Relaxed structures: Fm-3m Al(110) on P63/mmc BaAgP(10-12)

14 cells of Al(110) on 3 of BaAgP(10-12), with [1-1-6] along [4-2-2-3]; the film is strained by +3.7% and −2.4% in the plane and −0.1% along its normal. The learned potential PET-MAD placed the film on the substrate, for up to three pairs of terminations. DFT then relaxed up to 6 Å on each side of the interface, with the rest of the substrate held and the rest of the film rigid, and the same atoms of each slab alone.

The interface (Ag48Al126Ba48P48), relaxed in r2SCAN+rVV10:
270
Lattice="4.4837 11.7853 0 -13.4512 0 0 0 0 48" pbc="T T F"
Ag -11.207 2.497 6.792
Ag -6.724 2.497 6.792
Ag -2.24 2.497 6.792
Ba -11.207 5.826 6.797
Ba -6.723 5.826 6.797
Ba -2.24 5.826 6.797
P -8.964 8.078 6.769
P -4.48 8.078 6.769
P 0.003 8.078 6.769
Ba -8.97 11.404 7.079
Ba -4.486 11.404 7.079
Ba -0.002 11.404 7.079
P -8.965 3.055 7.443
P -4.481 3.055 7.443
P 0.002 3.055 7.443
Ag -6.721 9.007 7.441
Ag -2.238 9.007 7.441
Ag 2.246 9.007 7.441
Ag -8.964 4.906 9.343
Ag -4.481 4.906 9.343
Ag 0.003 4.906 9.343
P -6.723 10.854 9.377
P -2.24 10.854 9.377
P 2.244 10.854 9.377
Ba -8.968 8.237 9.95
Ba -4.484 8.237 9.95
Ba 0 8.237 9.95
Ba -11.211 2.372 10.002
Ba -6.727 2.372 10.002
Ba -2.243 2.372 10.002
P -11.208 5.676 10.382
P -6.724 5.676 10.382
P -2.24 5.676 10.382
Ag -8.963 11.634 10.418
Ag -4.479 11.634 10.418
Ag 0.004 11.634 10.418
P -8.967 1.511 12.364
P -4.484 1.511 12.364
P 0 1.511 12.364
Ag -6.726 7.404 12.364
Ag -2.242 7.404 12.364
Ag 2.242 7.404 12.364
Ba -8.967 4.884 12.851
Ba -4.484 4.884 12.851
Ba 0 4.884 12.851
Ba -6.726 10.777 12.851
Ba -2.242 10.777 12.851
Ba 2.242 10.777 12.851
Ag -11.209 2.364 13.338
Ag -6.726 2.364 13.338
Ag -2.242 2.364 13.338
P -8.967 8.257 13.338
P -4.484 8.257 13.338
P 0 8.257 13.338
P -11.209 4.07 15.285
P -6.726 4.07 15.285
P -2.242 4.07 15.285
Ag -8.967 9.963 15.285
Ag -4.484 9.963 15.285
Ag 0 9.963 15.285
Ba -8.967 1.55 15.772
Ba -4.484 1.55 15.772
Ba 0 1.55 15.772
Ba -6.726 7.443 15.772
Ba -2.242 7.443 15.772
Ba 2.242 7.443 15.772
Ag -8.967 4.923 16.258
Ag -4.484 4.923 16.258
Ag 0 4.923 16.258
P -6.726 10.816 16.258
P -2.242 10.816 16.258
P 2.242 10.816 16.258
Ag -11.209 0.736 18.206
Ag -6.726 0.736 18.206
Ag -2.242 0.736 18.206
P -8.967 6.629 18.206
P -4.484 6.629 18.206
P 0 6.629 18.206
Ba -11.209 4.109 18.692
Ba -6.726 4.109 18.692
Ba -2.242 4.109 18.692
Ba -8.967 10.002 18.692
Ba -4.484 10.002 18.692
Ba 0 10.002 18.692
P -8.967 1.589 19.179
P -4.484 1.589 19.179
P 0 1.589 19.179
Ag -6.726 7.482 19.179
Ag -2.242 7.482 19.179
Ag 2.242 7.482 19.179
Ag -8.967 3.295 21.126
Ag -4.484 3.295 21.126
Ag 0 3.295 21.126
P -6.726 9.188 21.126
P -2.242 9.188 21.126
P 2.242 9.188 21.126
Ba -11.209 0.775 21.613
Ba -6.726 0.775 21.613
Ba -2.242 0.775 21.613
Ba -8.967 6.668 21.613
Ba -4.484 6.668 21.613
Ba 0 6.668 21.613
P -11.209 4.148 22.1
P -6.726 4.148 22.1
P -2.242 4.148 22.1
Ag -8.967 10.041 22.1
Ag -4.484 10.041 22.1
Ag 0 10.041 22.1
Ag -2.259 5.845 23.969
Ag -6.758 5.854 24.036
P 0.021 11.706 24.04
P -4.46 11.756 23.992
Ag -11.195 5.832 24.077
P -8.957 11.751 24.057
Ba -4.547 3.344 24.476
Ba 0.019 3.347 24.52
Ba -2.267 9.203 24.524
Ba -8.943 3.341 24.626
Ba -6.739 9.188 24.637
Ba 2.25 9.193 24.587
P -4.518 6.757 24.949
Ag -11.181 0.773 24.966
Ag -6.66 0.788 24.998
Ag -2.25 0.796 24.951
P 0 6.677 25.029
P -8.997 6.686 25.11
P -2.331 2.757 26.596
P -6.7 2.644 26.806
Ag -0.035 8.276 27.045
P -10.964 2.391 27.1
Ba -2.354 5.932 27.164
Ag -9.071 8.205 27.19
Ba -4.436 11.705 27.223
Ba 0.039 0.416 27.402
Ba -6.617 5.971 27.396
Ba 2.066 5.505 27.531
Ba 0.157 11.77 27.49
P -2.136 9.525 27.689
Ag -4.549 3.149 28.035
P 2.142 9.149 27.984
Ag -4.388 8.448 28.127
P -7.06 9.525 28.071
Ag -8.543 3.124 28.549
Ag -1.838 2.827 29.014
Al -10.825 2.079 29.615
Al -10.484 7.622 29.845
Al 0.541 8.876 29.866
Al -8.717 5.435 30.049
Al -1.978 10.324 29.952
Al -6.279 3.61 30.061
Al -6.218 8.592 30.125
Al -8.483 10.247 30.112
Al -1.783 0.237 30.208
Al 0.431 3.615 30.154
Al -3.998 6.865 30.154
Al -8.562 0.388 30.346
Al -4.042 2.004 30.336
Al -1.765 5.28 30.333
Al 0.634 6.382 31.061
Al 0.354 11.203 31.331
Al -12.908 1.108 31.354
Al -8.574 2.881 31.416
Al -10.822 4.499 31.434
Al -6.344 6.109 31.366
Al -1.729 7.881 31.422
Al -6.297 1.127 31.51
Al -4.055 9.522 31.485
Al -6.284 11.233 31.496
Al -1.772 2.784 31.642
Al -4.072 4.5 31.579
Al -8.485 7.906 31.561
Al 2.675 9.618 31.61
Al -10.768 2.003 32.825
Al -8.56 5.354 32.839
Al -10.774 7.017 32.838
Al -1.786 0.311 32.916
Al -6.315 3.658 32.895
Al 0.448 3.678 32.901
Al -4.044 7.034 32.889
Al -6.267 8.713 32.941
Al 0.442 8.711 32.866
Al -8.51 10.412 32.944
Al -1.798 10.41 32.872
Al -8.538 0.331 32.967
Al -4.047 1.981 32.986
Al -1.763 5.359 32.953
Al -12.995 1.171 34.283
Al -6.292 1.165 34.322
Al -8.537 2.839 34.294
Al -10.768 4.518 34.3
Al -4.056 4.529 34.322
Al -6.301 6.191 34.259
Al 0.457 6.197 34.27
Al -8.54 7.868 34.319
Al -1.797 7.899 34.286
Al -4.028 9.554 34.301
Al 2.67 9.561 34.328
Al -6.287 11.245 34.314
Al 0.441 11.243 34.275
Al -1.797 2.84 34.354
Al -8.529 0.313 35.741
Al -1.803 0.313 35.741
Al -10.771 1.996 35.741
Al -4.045 1.996 35.741
Al -6.287 3.68 35.741
Al 0.439 3.68 35.741
Al -8.529 5.364 35.741
Al -1.803 5.364 35.741
Al -4.045 7.047 35.741
Al 2.68 7.047 35.741
Al -6.287 8.731 35.741
Al 0.439 8.731 35.741
Al -8.529 10.414 35.741
Al -1.803 10.414 35.741
Al -6.286 1.152 37.176
Al 0.44 1.152 37.176
Al -8.528 2.836 37.176
Al -1.802 2.836 37.176
Al -10.77 4.519 37.176
Al -4.044 4.519 37.176
Al -6.286 6.203 37.176
Al 0.44 6.203 37.176
Al -8.528 7.887 37.176
Al -1.802 7.887 37.176
Al -4.044 9.57 37.176
Al 2.681 9.57 37.176
Al -6.286 11.254 37.176
Al 0.44 11.254 37.176
Al -8.525 0.31 38.542
Al -1.8 0.31 38.542
Al -10.767 1.993 38.542
Al -4.042 1.993 38.542
Al -6.283 3.677 38.542
Al 0.442 3.677 38.542
Al -8.525 5.36 38.542
Al -1.8 5.36 38.542
Al -10.767 7.044 38.542
Al -4.042 7.044 38.542
Al -6.283 8.728 38.542
Al 0.442 8.728 38.542
Al -8.525 10.411 38.542
Al -1.8 10.411 38.542
Al -13.009 1.15 40.009
Al -6.284 1.15 40.009
Al -8.526 2.834 40.009
Al -1.8 2.834 40.009
Al -10.767 4.518 40.009
Al -4.042 4.518 40.009
Al -6.284 6.201 40.009
Al 0.442 6.201 40.009
Al -8.526 7.885 40.009
Al -1.8 7.885 40.009
Al -4.042 9.569 40.009
Al 2.684 9.569 40.009
Al -6.284 11.252 40.009
Al 0.442 11.252 40.009
Al -8.526 0.306 41.313
Al -1.8 0.306 41.313
Al -10.768 1.99 41.313
Al -4.042 1.99 41.313
Al -6.284 3.673 41.313
Al 0.442 3.673 41.313
Al -8.526 5.357 41.313
Al -1.8 5.357 41.313
Al -10.768 7.04 41.313
Al -4.042 7.04 41.313
Al -6.284 8.724 41.313
Al 0.442 8.724 41.313
Al -8.526 10.408 41.313
Al -1.8 10.408 41.313

The strained slab of Fm-3m Al(110) alone (Al126), relaxed in r2SCAN+rVV10:
126
Lattice="4.4837 11.7853 0 -13.4512 0 0 0 0 25.6" pbc="T T F"
Al -8.538 0.295 7.161
Al -1.812 0.295 7.161
Al -10.78 1.979 7.161
Al -4.054 1.979 7.161
Al -6.296 3.663 7.161
Al 0.429 3.663 7.161
Al -8.538 5.346 7.161
Al -1.812 5.346 7.161
Al -4.054 7.03 7.161
Al 2.671 7.03 7.161
Al -6.296 8.713 7.161
Al 0.429 8.713 7.161
Al -8.538 10.397 7.161
Al -1.812 10.397 7.161
Al -6.296 1.137 8.511
Al 0.429 1.137 8.511
Al -8.538 2.821 8.511
Al -1.813 2.821 8.511
Al -10.78 4.505 8.511
Al -4.054 4.505 8.511
Al -6.296 6.188 8.511
Al 0.429 6.188 8.511
Al -8.538 7.872 8.511
Al -1.813 7.872 8.511
Al -4.054 9.556 8.511
Al 2.671 9.556 8.511
Al -6.296 11.239 8.511
Al 0.429 11.239 8.511
Al -8.539 0.296 9.944
Al -1.813 0.296 9.944
Al -10.781 1.98 9.944
Al -4.055 1.98 9.944
Al -6.297 3.664 9.944
Al 0.429 3.664 9.944
Al -8.539 5.347 9.944
Al -1.813 5.347 9.944
Al -4.055 7.031 9.944
Al 2.671 7.031 9.944
Al -6.297 8.715 9.944
Al 0.429 8.715 9.944
Al -8.539 10.398 9.944
Al -1.813 10.398 9.944
Al -6.297 1.139 11.346
Al 0.428 1.139 11.346
Al -8.539 2.823 11.346
Al -1.814 2.823 11.346
Al -10.781 4.506 11.346
Al -4.055 4.506 11.346
Al -6.297 6.19 11.346
Al 0.428 6.19 11.346
Al -8.539 7.874 11.346
Al -1.814 7.874 11.346
Al -4.055 9.557 11.346
Al 2.67 9.557 11.346
Al -6.297 11.241 11.346
Al 0.428 11.241 11.346
Al -8.54 0.299 12.794
Al -1.814 0.299 12.794
Al -10.782 1.982 12.794
Al -4.056 1.982 12.794
Al -6.298 3.666 12.794
Al 0.427 3.666 12.794
Al -8.54 5.35 12.794
Al -1.814 5.35 12.794
Al -4.056 7.033 12.794
Al 2.669 7.033 12.794
Al -6.298 8.717 12.794
Al 0.427 8.717 12.794
Al -8.54 10.4 12.794
Al -1.814 10.4 12.794
Al -6.297 1.138 14.23
Al 0.429 1.138 14.23
Al -8.539 2.822 14.23
Al -1.813 2.822 14.23
Al -10.781 4.506 14.23
Al -4.055 4.506 14.23
Al -6.297 6.189 14.23
Al 0.429 6.189 14.23
Al -8.539 7.873 14.23
Al -1.813 7.873 14.23
Al -4.055 9.556 14.23
Al 2.67 9.556 14.23
Al -6.297 11.24 14.23
Al 0.429 11.24 14.23
Al -8.536 0.296 15.595
Al -1.811 0.296 15.595
Al -10.778 1.979 15.595
Al -4.053 1.979 15.595
Al -6.295 3.663 15.595
Al 0.431 3.663 15.595
Al -8.537 5.346 15.595
Al -1.811 5.346 15.595
Al -4.053 7.03 15.595
Al 2.673 7.03 15.595
Al -6.295 8.714 15.595
Al 0.431 8.714 15.595
Al -8.536 10.397 15.595
Al -1.811 10.397 15.595
Al -6.295 1.137 17.062
Al 0.431 1.137 17.062
Al -8.537 2.82 17.062
Al -1.811 2.82 17.062
Al -10.779 4.504 17.062
Al -4.053 4.504 17.062
Al -6.295 6.187 17.062
Al 0.431 6.187 17.062
Al -8.537 7.871 17.062
Al -1.811 7.871 17.062
Al -4.053 9.555 17.062
Al 2.673 9.555 17.062
Al -6.295 11.238 17.062
Al 0.431 11.238 17.062
Al -8.537 0.292 18.366
Al -1.811 0.292 18.366
Al -10.779 1.976 18.366
Al -4.053 1.976 18.366
Al -6.295 3.659 18.366
Al 0.431 3.659 18.366
Al -8.537 5.343 18.366
Al -1.811 5.343 18.366
Al -4.053 7.027 18.366
Al 2.673 7.027 18.366
Al -6.295 8.71 18.366
Al 0.431 8.71 18.366
Al -8.537 10.394 18.366
Al -1.811 10.394 18.366
